Relaxed crystal structures

GdHg2Cd (Fm-3m), relaxed in r2SCAN:
{"group": "Fm-3m", "cell": {"a": 7.186}, "sites": [["Gd", "4a", 0, 0, 0], ["Hg", "8c", 0.25, 0.25, 0.25], ["Cd", "4b", 0.5, 0.5, 0.5]]}

AgAuCd2 (Fm-3m), relaxed in r2SCAN:
{"group": "Fm-3m", "cell": {"a": 6.691}, "sites": [["Ag", "4a", 0, 0, 0], ["Cd", "8c", 0.25, 0.25, 0.25], ["Au", "4b", 0.5, 0.5, 0.5]]}

YPd2Cd (Fm-3m), relaxed in r2SCAN:
{"group": "Fm-3m", "cell": {"a": 6.734}, "sites": [["Y", "4a", 0, 0, 0], ["Pd", "8c", 0.25, 0.25, 0.25], ["Cd", "4b", 0.5, 0.5, 0.5]]}

TiPd2Cd (Fm-3m), relaxed in r2SCAN:
{"group": "Fm-3m", "cell": {"a": 6.369}, "sites": [["Ti", "4a", 0, 0, 0], ["Pd", "8c", 0.25, 0.25, 0.25], ["Cd", "4b", 0.5, 0.5, 0.5]]}

ScAu2Cd (Fm-3m), relaxed in r2SCAN:
{"group": "Fm-3m", "cell": {"a": 6.703}, "sites": [["Sc", "4a", 0, 0, 0], ["Au", "8c", 0.25, 0.25, 0.25], ["Cd", "4b", 0.5, 0.5, 0.5]]}

ZrAg2Cd (Fm-3m), relaxed in r2SCAN:
{"group": "Fm-3m", "cell": {"a": 6.718}, "sites": [["Zr", "4a", 0, 0, 0], ["Ag", "8c", 0.25, 0.25, 0.25], ["Cd", "4b", 0.5, 0.5, 0.5]]}

HfAg2Cd (Fm-3m), relaxed in r2SCAN:
{"group": "Fm-3m", "cell": {"a": 6.678}, "sites": [["Hf", "4a", 0, 0, 0], ["Ag", "8c", 0.25, 0.25, 0.25], ["Cd", "4b", 0.5, 0.5, 0.5]]}

RhPdCd2 (Fm-3m), relaxed in r2SCAN:
{"group": "Fm-3m", "cell": {"a": 6.418}, "sites": [["Rh", "4a", 0, 0, 0], ["Cd", "8c", 0.25, 0.25, 0.25], ["Pd", "4b", 0.5, 0.5, 0.5]]}

RhAuCd2 (Fm-3m), relaxed in r2SCAN:
{"group": "Fm-3m", "cell": {"a": 6.522}, "sites": [["Rh", "4a", 0, 0, 0], ["Cd", "8c", 0.25, 0.25, 0.25], ["Au", "4b", 0.5, 0.5, 0.5]]}

Pd2CuCd (Fm-3m), relaxed in r2SCAN:
{"group": "Fm-3m", "cell": {"a": 6.228}, "sites": [["Cu", "4a", 0, 0, 0], ["Pd", "8c", 0.25, 0.25, 0.25], ["Cd", "4b", 0.5, 0.5, 0.5]]}

Pd2AgCd (Fm-3m), relaxed in r2SCAN:
{"group": "Fm-3m", "cell": {"a": 6.412}, "sites": [["Ag", "4a", 0, 0, 0], ["Pd", "8c", 0.25, 0.25, 0.25], ["Cd", "4b", 0.5, 0.5, 0.5]]}

LuAu2Cd (Fm-3m), relaxed in r2SCAN:
{"group": "Fm-3m", "cell": {"a": 6.835}, "sites": [["Lu", "4a", 0, 0, 0], ["Au", "8c", 0.25, 0.25, 0.25], ["Cd", "4b", 0.5, 0.5, 0.5]]}
